Relaxed crystal structures

Ti5Al3C (P63/mcm), relaxed in r2SCAN:
{"group": "P6_3/mcm", "cell": {"a": 7.721, "c": 5.335}, "sites": [["Ti", "4d", "1/3", "2/3", 0], ["Ti", "6g", 0.2193, 0, 0.25], ["Al", "6g", 0.5945, 0, 0.25], ["C", "2b", 0, 0, 0]]}

Ti5Al3C (P63/mcm), relaxed in PBEsol:
{"group": "P6_3/mcm", "cell": {"a": 7.741, "c": 5.157}, "sites": [["Ti", "4d", "1/3", "2/3", 0], ["Ti", "6g", 0.2199, 0, 0.25], ["Al", "6g", 0.5979, 0, 0.25], ["C", "2b", 0, 0, 0]]}
